Relaxed surfaces of Tm3Bi13O24 (R3)

Miller indices refer to the conventional cell with roughly a = 15.9 Å, c = 9.5 Å. A slab's termination, or an adsorbate's site, needn't be the most stable one. Unless it was free, the lattice is the bulk crystal's, which may come from another functional.

A (10-11) slab (26 Bi, 48 O and 6 Tm atoms), relaxed in r2SCAN with the first 33 atoms held:
80
Lattice="9.6733 0 0 -3.3052 9.0911 0 0 0 30.7041" pbc="T T F"
O -0.632 5.373 12.072
O 0.627 1.05 12.175
O 5.679 1.393 12.319
O 7.772 0.097 13.616
Bi 1.327 2.247 13.73
O -0.926 2.688 13.699
Bi 4.971 0.03 13.785
Bi -1.671 4.707 13.8
Bi 5.071 7.216 13.771
O -2.515 7.263 13.765
O 3.021 0.809 14.064
O -0.272 5.282 15.283
O 0.629 1.263 15.421
O 5.782 1.117 15.459
Tm 8.074 1.203 15.553
Bi -1.475 8.391 15.841
Bi 5.202 3.303 15.852
O 5.266 7.957 15.85
O 7.274 3.312 16.068
Bi 1.659 6.138 16.051
O 0.772 8.021 16.155
O 5.057 5.053 17.255
Bi 1.864 2.661 17.406
O 7.446 0.684 17.631
O 4.563 2.328 17.571
Bi -1.283 4.611 17.603
Tm 5.247 0.206 17.691
O 2.144 0.582 17.697
O -1.989 7.093 17.69
O 2.843 7.186 17.715
O 0.972 5.208 17.776
Bi 4.994 7.105 17.776
O -0.186 2.645 17.94
O 3.908 5.846 7.712
O -0.312 5.479 7.908
Bi -1.043 7.456 7.952
Bi 4.712 3.862 8.069
Bi 8.179 1.652 8.249
O 1.037 7.785 8.212
O 2.49 3.486 8.271
O 7.173 3.403 8.432
Tm 1.839 5.677 8.394
O 2.449 0.334 9.519
Bi 4.854 7.072 9.501
O -0.181 2.437 9.666
O -1.954 6.715 9.721
O 7.356 0.583 9.839
Tm -1.205 4.6 9.842
O 4.513 2.436 9.882
O 5.218 4.975 9.892
Bi 1.539 9.042 9.933
Bi 2.01 2.38 10.017
O 1.021 4.874 10.203
O 2.831 6.873 10.177
O 7.264 3.405 11.368
Bi 5.218 3.454 11.568
O 5.565 7.65 11.554
O 0.699 7.87 11.617
Bi -1.902 8.012 11.663
Tm 8.052 1.366 11.85
Bi 1.482 5.951 11.881
O 0.701 8.209 19.171
Bi 8.23 1.388 19.407
O 2.654 2.93 19.381
Bi -1.346 8.164 19.379
Bi 4.804 3.797 19.517
O 7.607 3.472 19.704
Tm 1.549 6.241 19.695
O 6.083 0.968 19.861
O 3.739 5.715 19.886
O -0.734 6.095 19.954
O 6.258 5.714 20.914
O 0.992 4.538 21.139
Bi -1.547 4.786 21.298
Bi 2.089 2.862 21.41
O 2.13 7.268 21.549
O 4.631 8.424 21.478
O 3.986 3.591 21.693
Bi 6.021 0.111 21.777
Bi 4.379 6.257 21.826

A (11-20) slab (26 Bi, 48 O and 6 Tm atoms), relaxed in r2SCAN with the first 32 atoms held:
80
Lattice="9.428 0 0 3.1427 9.1486 0 0 0 30.9687" pbc="T T F"
Bi 10.856 7.894 11.861
O 5.417 5.748 11.961
O 5.308 8.706 12.913
O 2.735 6.779 13.26
Tm 10.996 4.678 13.404
Bi 7.859 9.088 13.357
Bi 7.948 2.217 13.529
O 8.559 4.282 13.488
O 7.559 6.815 13.525
O 1.274 2.394 13.629
O 10.152 8.843 13.581
O 5.878 2.642 13.731
Bi 4.806 6.816 13.729
O 3.725 4.226 13.753
Bi 8.058 5.706 15.217
O 10.135 5.719 15.182
O 3.866 1.331 15.358
Bi 4.571 3.296 15.396
O 8.45 1.978 15.573
Bi 1.574 1.403 15.682
Bi 11.002 7.806 15.787
O 3.866 8.123 15.887
O 2.407 3.468 16.161
O 8.45 7.613 16.34
O 2.407 6.359 17.336
Bi 4.806 0.116 17.569
Bi 10.722 4.574 17.583
Bi 4.571 7.108 17.569
O 10.702 9.089 17.672
O 0.707 1.922 17.792
Bi 8.058 1.96 17.786
O 5.878 8.877 17.835
Bi 7.528 6.095 7.785
O 5.484 6.481 7.76
Bi 4.516 3.366 7.999
O 6.793 3.871 8.183
O 8.425 8.062 8.157
O 2.427 2.953 8.648
O 5.311 1.827 9.215
Bi 7.628 2.568 9.536
Bi 7.483 9.112 9.645
Bi 1.689 4.607 9.671
O 4.381 4.576 9.743
Bi 4.961 6.595 9.848
O 7.073 6.378 9.885
O 9.085 4.115 10.016
O 6.83 3.411 11.262
O 8.696 8.584 11.29
O 2.312 3.768 11.48
Tm 7.863 5.393 11.687
Bi 1.776 1.477 11.822
O 3.836 1.546 11.912
Tm 4.704 3.573 11.874
O 9.983 6.02 11.889
Bi 4.526 3.482 19.284
O 2.196 3.656 19.282
O 8.604 8.225 19.31
O 3.798 7.714 19.462
Bi 8.062 6.034 19.583
Tm 1.624 1.431 19.719
O 3.834 1.56 19.829
O 10.185 6.193 19.829
Tm 10.949 8.249 19.835
O 8.741 1.192 19.99
O 6.43 2.735 19.987
O 8.798 4.216 20.747
O 4.319 4.816 20.825
O 7.008 6.963 21.098
Tm 7.614 9.133 21.168
Bi 7.841 2.431 21.44
Bi 10.817 4.785 21.406
Bi 4.642 6.899 21.37
O 5.297 9.101 21.371
O 9.743 8.999 21.657
O 1.247 2.449 21.763
O 11.958 7.515 21.798
O 9.731 6.044 22.925
O 4.054 1.122 22.99
Bi 2.051 1.094 23.142
Bi 10.514 7.866 23.254

A (0001) slab (52 Bi, 96 O and 12 Tm atoms), relaxed in r2SCAN with the first 55 atoms held:
160
Lattice="15.8458 0 0 7.9229 13.7229 0 0 0 28.5924" pbc="T T F"
Bi 18.009 7.665 11.859
Bi 13.48 8.017 11.859
Bi 16.049 11.763 11.859
O 14.603 6.11 12.251
O 19.099 9.591 12.251
O 13.836 11.745 12.251
O 17.64 5.456 12.36
O 11.751 9.441 12.36
O 18.146 12.549 12.36
O 7.676 2.789 12.493
O 9.592 5.252 12.493
O 6.501 5.681 12.493
O 11.994 1.933 12.821
O 3.6 2.37 12.821
O 8.175 9.42 12.821
O 9.536 1.083 13.811
O 4.093 4.923 13.811
O 10.14 7.716 13.811
O 18.038 7.641 13.935
O 13.445 8.004 13.935
O 16.055 11.8 13.935
O 6.226 1.026 13.952
O 11.844 4.879 13.952
O 5.698 7.818 13.952
O 15.934 4.634 14.503
Bi 15.846 9.149 14.523
O 11.892 11.329 14.503
O 19.711 11.482 14.503
Bi 7.909 2.041 14.657
Bi 10.124 5.829 14.657
Bi 5.736 5.853 14.657
Tm 18.026 5.581 14.796
Bi 14.05 5.917 14.802
Tm 11.667 9.045 14.796
Bi 19.543 9.209 14.802
Bi 13.945 12.32 14.802
Tm 17.845 12.82 14.796
Bi 4.069 2.332 14.892
Bi 11.791 2.357 14.892
Bi 7.909 9.033 14.892
Bi 16.049 2.615 15.002
Bi 10.086 12.24 15.002
Bi 21.403 12.591 15.002
O 3.253 0.443 15.394
O 13.836 2.596 15.394
O 6.68 10.684 15.394
O 11.751 0.292 15.503
O 2.301 3.4 15.503
O 9.717 10.03 15.503
O 15.598 7.364 15.635
O 17.515 9.827 15.635
O 14.424 10.255 15.635
O 8.175 0.272 15.964
O 4.071 6.507 15.964
O 11.523 6.944 15.964
O 16.06 2.41 7.657
O 9.903 12.333 7.657
O 21.575 12.703 7.657
Bi 0 0 8.059
O 3.837 2.188 8.201
O 12.032 2.229 8.201
O 7.9 9.306 8.201
Bi 10.182 3.004 8.592
Bi 5.433 3.403 8.592
Bi 8.154 7.316 8.592
Bi 14.345 3.246 8.659
Bi 21.708 10.8 8.659
Bi 11.484 13.4 8.659
Tm 12.224 0.104 8.797
Tm 1.901 3.085 8.797
Tm 9.644 10.534 8.797
Bi 7.958 0.035 8.943
O 7.106 1.866 8.926
O 10.677 5.221 8.926
O 5.986 6.636 8.926
Bi 3.975 6.814 8.943
Bi 11.836 6.874 8.943
O 9.928 0.621 8.966
O 3.497 4.814 8.966
O 10.344 8.287 8.966
O 1.717 0.748 9.405
O 14.339 1.113 9.405
O 7.713 11.862 9.405
O 15.998 4.415 9.619
O 11.67 11.383 9.619
O 19.869 11.648 9.619
O 10.155 2.946 10.697
O 5.397 3.456 10.697
O 8.217 7.321 10.697
O 3.947 0.27 10.854
O 12.14 0.334 10.886
O 2.142 3.042 10.886
O 13.639 3.283 10.854
O 6.183 10.17 10.854
O 9.487 10.347 10.886
O 8.032 0.09 11.093
O 3.985 6.722 11.093
O 11.752 6.911 11.093
Bi 7.923 4.574 11.349
Bi 2.225 1.12 11.668
Bi 13.763 1.367 11.668
Bi 7.781 11.236 11.668
Tm 10.207 0.998 11.773
Bi 6.031 1.464 11.802
Tm 3.684 4.384 11.773
Bi 15.805 4.431 11.808
Bi 11.563 4.491 11.802
Bi 6.175 7.768 11.802
Tm 9.878 8.341 11.773
Bi 11.781 11.542 11.808
Bi 19.952 11.472 11.808
O 17.526 5.72 16.916
O 12.036 9.408 16.916
O 17.975 12.318 16.916
O 14.11 5.592 17.006
O 19.794 9.424 17.006
O 13.633 12.43 17.006
O 16.19 2.423 17.051
O 9.85 12.213 17.051
O 21.498 12.809 17.051
O 3.797 2.184 17.487
O 12.056 2.196 17.487
O 7.916 9.343 17.487
O 6.716 2.082 17.63
O 10.684 4.775 17.63
O 6.368 6.865 17.63
Tm 17.954 3.709 17.878
Bi 15.857 6.479 17.875
Tm 10.081 10.043 17.878
Bi 13.528 10.474 17.875
Bi 18.152 10.493 17.875
Tm 19.502 13.694 17.878
Bi 7.806 0.361 17.998
Bi 14.252 3.366 18.028
Bi 11.63 6.58 17.998
Bi 4.332 6.782 17.998
Bi 21.651 10.66 18.028
Bi 11.635 13.42 18.028
O 9.692 1.216 18.145
O 4.13 4.722 18.145
O 9.947 7.785 18.145
Bi 0 0 18.194
O 15.987 4.58 18.809
O 11.819 11.311 18.809
O 19.732 11.555 18.809
Bi 5.12 2.872 18.925
Bi 10.798 2.998 18.925
Bi 7.85 7.853 18.925
O 1.78 0.097 19.39
O 14.871 1.493 19.39
O 7.117 12.133 19.39
O 11.888 0.76 19.903
O 2.637 3.048 19.903
O 9.244 9.915 19.903
O 4.466 0.818 19.99
O 12.905 3.459 19.99
O 6.398 9.446 19.99
Bi 2.659 1.305 20.892
Bi 13.386 1.651 20.892
Bi 7.723 10.767 20.892

A (01-12) slab (39 Bi, 72 O and 9 Tm atoms), relaxed in r2SCAN with the first 55 atoms held:
120
Lattice="9.6733 0 0 0 15.8458 0 0 0 29.401" pbc="T T F"
Bi 4.752 4.054 11.921
Bi 4.729 11.777 11.913
Bi 4.96 15.643 12.108
O 2.431 7.671 12.257
O 7.032 15.757 12.292
O 4.815 2.01 12.473
O 0.498 5.706 12.64
O 0.387 13.654 12.733
Bi 8.112 5.722 12.827
O 0.548 10.148 12.806
Bi 8.134 10.11 12.834
O 5.54 13.545 12.837
O 0.73 2.401 12.851
Tm 7.832 13.666 12.878
Bi 8.148 1.796 12.993
Bi 1.622 0 13.778
Tm 1.434 4.179 14.003
Bi 1.392 7.937 14.089
Bi 1.588 12.149 14.062
O 4.32 15.637 14.084
O 9.245 0.247 14.251
O 8.328 11.775 14.283
O 8.742 4.323 14.425
O 3.69 3.954 14.467
O 3.835 11.98 14.517
O 7.204 14.233 14.943
O 2.137 6.129 14.991
O 7.103 1.696 15.058
Bi 4.53 1.901 15.073
O 2.791 9.166 15.101
O 1.901 14.176 15.051
O 2.307 1.422 15.19
Bi 4.389 5.76 15.235
Tm 5.005 13.846 15.229
Bi 4.722 10.289 15.349
Bi 7.834 0.014 16.054
O 1.162 3.83 16.191
O 6.084 4.67 16.232
O 1.074 11.924 16.31
O 5.906 12.018 16.286
Bi 8.034 3.854 16.371
Bi 8.057 11.977 16.379
Bi 8.265 7.72 16.567
O 5.737 15.594 16.715
O 0.664 7.834 16.751
O 8.12 9.933 16.931
O 3.803 13.629 17.098
O 3.692 5.731 17.191
Bi 1.766 2.187 17.293
O 3.853 2.225 17.265
O 8.845 5.622 17.296
Tm 1.464 5.743 17.336
O 4.035 10.324 17.309
Bi 1.744 13.645 17.285
Bi 1.78 9.719 17.451
Bi 1.914 7.12 7.622
O 3.824 7.856 7.771
O 6.852 6.031 8.226
O 7.049 10.183 8.317
O 2.636 5.482 8.614
Bi 4.954 9.982 8.703
Tm 4.776 6.136 8.864
Bi 7.839 7.878 9.053
O 1.066 7.696 9.484
Bi 7.643 4.415 9.613
O 5.385 4.157 9.844
O 5.797 8.188 9.759
Tm 7.792 11.586 9.766
O 5.524 11.859 9.906
O 0.387 11.814 9.957
O 0.372 4.159 10.145
Bi 7.62 15.794 10.069
O 8.239 13.881 10.372
O 8.09 6.322 10.582
O 8.573 9.582 10.631
O 3.741 9.686 10.636
O 9.248 0.896 10.72
Bi 1.137 9.768 10.682
Bi 1.377 2.515 10.827
Tm 1.714 5.906 10.762
O 3.995 6.364 10.811
Bi 1.132 13.605 10.751
O 2.616 4.085 11.741
O 2.811 12.664 11.672
O 7.465 4.006 11.809
Bi 4.49 8.102 11.782
O 7.435 11.762 11.842
Bi 4.87 4.08 18.541
O 7.464 7.64 18.474
Bi 4.801 7.798 18.488
Tm 4.761 12.167 18.461
Bi 5.102 0.068 18.665
O 2.09 3.874 18.726
O 2.791 8.324 18.842
O 2.419 12.183 18.781
O 6.847 1.155 18.89
O 7.209 4.065 18.92
O 6.885 11.677 18.9
O 0.878 6.368 19.336
O 5.758 14.028 19.283
O 9.653 1.96 19.612
Bi 7.918 9.541 19.634
O 4.572 6.111 19.722
O 0.863 9.903 19.715
Tm 8.368 5.916 19.769
O 9.444 12.702 19.805
O 5.72 8.908 20.136
Bi 7.671 2.553 20.308
Bi 1.468 11.767 20.544
Bi 7.39 12.926 20.46
Bi 1.325 3.222 20.591
Bi 1.352 7.882 20.611
O 4.275 11.529 20.566
O 4.857 3.536 20.721
O 8.924 7.912 20.82
O 9.345 4.34 20.899
O 6.98 5.675 21.401
O 7.128 10.959 21.579
Bi 5.056 5.363 21.679
Bi 5.21 10.186 21.737
